Relaxed surfaces of MgZr5N6 (C2/m)

Miller indices refer to the conventional cell with roughly a = 5.6 Å, b = 9.7 Å, c = 5.6 Å, beta = 109.5°. A slab's termination, or an adsorbate's site, needn't be the most stable one. Unless it was free, the lattice is the bulk crystal's, which may come from another functional.

A (131) slab (5 Mg, 30 N and 25 Zr atoms), relaxed in r2SCAN:
60
Lattice="7.1994 0 0 2.8805 8.6413 0 0 0 24.1588" pbc="T T F"
N 0.001 0.002 7.495
N 2.878 1.433 7.508
N 5.794 2.888 7.456
N 1.447 4.317 7.525
N 4.362 5.756 7.533
N 7.198 7.188 7.523
Zr 5.074 0.706 7.64
Zr 0.729 2.155 7.631
Zr 3.616 3.595 7.636
Zr 6.514 5.042 7.602
Mg 2.17 6.48 7.556
Zr 5.022 7.929 7.646
N 5.012 0.729 9.793
Mg 2.883 1.432 9.819
N 0.754 2.146 9.757
Zr 5.744 2.877 9.802
N 3.595 3.553 9.765
Zr 1.483 4.345 9.827
N 6.486 5.044 9.769
Zr 4.299 5.779 9.839
N 2.167 6.486 9.803
Zr 7.226 7.205 9.816
N 5.086 7.956 9.779
Zr 2.901 8.597 9.811
N 2.9 1.441 12.024
Zr 3.636 3.602 12.013
Zr 5.028 7.914 12.043
Zr 5.045 0.719 12.079
Zr 0.742 2.165 12.116
N 5.791 2.926 12.078
N 8.604 4.342 12.081
Mg 6.485 5.039 12.079
N 4.366 5.737 12.078
Zr 9.334 6.477 12.146
N 7.179 7.153 12.081
N 10.07 8.637 12.134
Mg 0.006 0.006 14.34
Zr 2.869 1.482 14.348
Zr 5.744 2.874 14.343
Zr 1.472 4.3 14.32
Zr 4.287 5.734 14.332
N 5.077 0.709 14.366
N 7.884 2.122 14.379
N 3.603 3.593 14.356
N 6.483 5.035 14.39
N 2.175 6.526 14.394
Zr 7.226 7.202 14.356
N 5.017 7.933 14.402
Zr 5.015 0.731 16.519
Zr 0.748 2.149 16.513
Zr 9.354 6.484 16.523
Zr 5.041 7.924 16.528
N 5.771 2.891 16.635
Mg 3.6 3.599 16.603
N 8.608 4.322 16.626
Zr 6.455 5.037 16.557
N 4.323 5.762 16.634
N 0.011 0.004 16.65
N 2.889 1.436 16.664
N 7.176 7.191 16.703

A (10-1) slab (5 Mg, 30 N and 25 Zr atoms), relaxed in r2SCAN:
60
Lattice="6.432 0 0 0 9.6698 0 0 0 24.1944" pbc="T T F"
N 3.218 0 7.429
N 0.004 0 7.549
N 0.031 3.229 7.549
N 0.031 6.441 7.549
N 3.19 3.226 7.57
Zr 1.603 4.835 7.611
Mg 4.83 4.835 7.581
N 3.19 6.444 7.57
Zr 1.62 1.581 7.665
Zr 4.82 1.583 7.658
Zr 1.62 8.089 7.665
Zr 4.82 8.086 7.658
Mg 0.009 0 9.842
Zr 3.242 0 9.799
N 1.591 1.601 9.794
N 4.86 1.592 9.802
N 1.604 4.835 9.764
N 4.835 4.835 9.773
N 1.591 8.068 9.794
N 4.86 8.078 9.802
Zr 6.4 3.238 9.85
Zr 3.25 3.274 9.869
Zr 3.25 6.396 9.869
Zr 6.4 6.432 9.85
N 0.018 0 12.024
Zr 1.608 1.586 12.097
Zr 4.824 1.564 12.097
N 0.041 3.255 12.105
N 3.176 3.255 12.089
Mg 1.608 4.835 12.097
Zr 4.824 4.835 12.097
N 0.041 6.415 12.105
N 3.176 6.415 12.089
Zr 1.608 8.084 12.097
Zr 4.824 8.106 12.097
N 3.198 0 12.17
Zr 3.249 3.238 14.344
Zr 6.398 3.274 14.326
Zr 3.249 6.432 14.344
Zr 6.398 6.396 14.326
Mg 3.208 0 14.353
Zr 6.406 0 14.395
N 1.625 1.601 14.4
N 4.788 1.592 14.392
N 1.613 4.835 14.43
N 4.813 4.835 14.421
N 1.625 8.068 14.4
N 4.788 8.078 14.392
Zr 1.597 1.581 16.529
Zr 4.828 1.583 16.536
Zr 1.597 8.089 16.529
Zr 4.828 8.086 16.536
N 3.213 0 16.645
N 0.026 3.226 16.625
N 3.185 3.229 16.646
Zr 1.614 4.835 16.584
Mg 4.818 4.835 16.613
N 0.026 6.444 16.625
N 3.185 6.441 16.646
N 6.431 0 16.766
